Relaxed crystal structures

Na2CO3 (C2/m), relaxed in HSE06:
{"group": "C2/m", "cell": {"a": 8.859, "b": 5.277, "c": 6.074, "beta": 102.18}, "sites": [["Na", "2a", 0, 0, 0], ["Na", "2c", 0, 0, 0.5], ["Na", "4i", 0.3293, 0, 0.2534], ["C", "4i", 0.3369, 0, 0.7513], ["O", "4i", 0.2126, 0, 0.8273], ["O", "8j", 0.1006, 0.2901, 0.2873]]}

Na2C2O4 (P21/c), relaxed in HSE06:
{"group": "P2_1/c", "cell": {"a": 3.508, "b": 5.249, "c": 10.478, "beta": 93.84}, "sites": [["Na", "4e", 0.2961, 0.0569, 0.3562], ["C", "4e", 0.1146, 0.0436, 0.0633], ["O", "4e", 0.1665, -0.1183, 0.1502], ["O", "4e", 0.2276, 0.2691, 0.0679]]}

Li2C2O4 (P21/c), relaxed in HSE06:
{"group": "P2_1/n", "cell": {"a": 3.272, "b": 4.795, "c": 9.956, "beta": 102.71}, "sites": [["Li", "4e", 0.3706, 0.5519, 0.138], ["C", "4e", 0.9515, 0.0554, 0.0681], ["O", "4e", 0.0505, 0.9021, 0.1709], ["O", "4e", 0.7816, 0.2905, 0.0622]]}

Li2C2O4 (Pnnm), relaxed in HSE06:
{"group": "Pnnm", "cell": {"a": 4.285, "b": 4.508, "c": 8.978}, "sites": [["Li", "4e", 0, 0, 0.2127], ["C", "4g", 0.3754, 0.3735, 0], ["O", "8h", 0.2131, 0.7836, 0.3757]]}

ZnC2O4 (P21/c), relaxed in HSE06:
{"group": "P2_1/n", "cell": {"a": 5.867, "b": 5.291, "c": 5.323, "beta": 112.81}, "sites": [["Zn", "2a", 0, 0, 0], ["C", "4e", 0.0939, 0.1099, 0.5466], ["O", "4e", 0.1803, 0.1894, 0.3802], ["O", "4e", 0.1452, 0.1927, 0.7812]]}

Na2C2O4 (P-1), relaxed in HSE06:
{"group": "P-1", "cell": {"a": 3.493, "b": 5.898, "c": 5.257, "alpha": 114.39, "beta": 89.17, "gamma": 85.81}, "sites": [["Na", "2i", 0.2832, 0.2753, 0.5776], ["C", "2i", 0.1185, 0.8753, -0.0167], ["O", "2i", 0.2263, 0.862, 0.2027], ["O", "2i", 0.8193, 0.2897, 0.2592]]}

MgC2O4 (P21/c), relaxed in HSE06:
{"group": "P2_1/n", "cell": {"a": 5.768, "b": 5.121, "c": 5.368, "beta": 113.74}, "sites": [["Mg", "2a", 0, 0, 0], ["C", "4e", 0.093, 0.116, 0.5461], ["O", "4e", 0.183, 0.1967, 0.382], ["O", "4e", 0.1384, 0.2052, 0.7759]]}

NaLiC2O4 (P1), relaxed in HSE06:
{"group": "P1", "cell": {"a": 3.551, "b": 5.591, "c": 5.3, "alpha": 116.15, "beta": 87.89, "gamma": 89.77}, "sites": [["Li", "1a", 0.23, 0.25, 0.56], ["Na", "1a", 0.7995, 0.7033, 0.4324], ["C", "1a", 0.2535, 0.8389, 0.9911], ["C", "1a", 1.0527, 0.0976, 0.0122], ["O", "1a", 0.3471, 0.8488, 0.2204], ["O", "1a", 0.9756, 0.1088, 0.7899], ["O", "1a", 0.9809, 0.2731, 0.2554], ["O", "1a", 0.3013, 0.6485, 0.7526]]}

CdC2O4 (P21/c), relaxed in HSE06:
{"group": "P2_1/n", "cell": {"a": 5.922, "b": 5.403, "c": 5.83, "beta": 113.01}, "sites": [["Cd", "2a", 0, 0, 0], ["C", "4e", 0.0874, 0.1139, 0.5401], ["O", "4e", 0.1802, 0.1862, 0.3914], ["O", "4e", 0.1241, 0.2111, 0.7445]]}

Na2Zn(C2O4)2 (P-1), relaxed in HSE06:
{"group": "P-1", "cell": {"a": 3.553, "b": 6.092, "c": 9.649, "alpha": 101.03, "beta": 97.29, "gamma": 85.8}, "sites": [["Zn", "1a", 0, 0, 0], ["Na", "2i", 0.8051, 0.2688, 0.5481], ["C", "2i", 0.2359, 0.2183, 0.2698], ["C", "2i", 0.4861, 0.996, 0.2473], ["O", "2i", 0.0108, 0.2537, 0.1645], ["O", "2i", 0.4661, 0.8881, 0.1216], ["O", "2i", 0.6846, 0.9416, 0.3519], ["O", "2i", 0.2704, 0.3418, 0.3885]]}
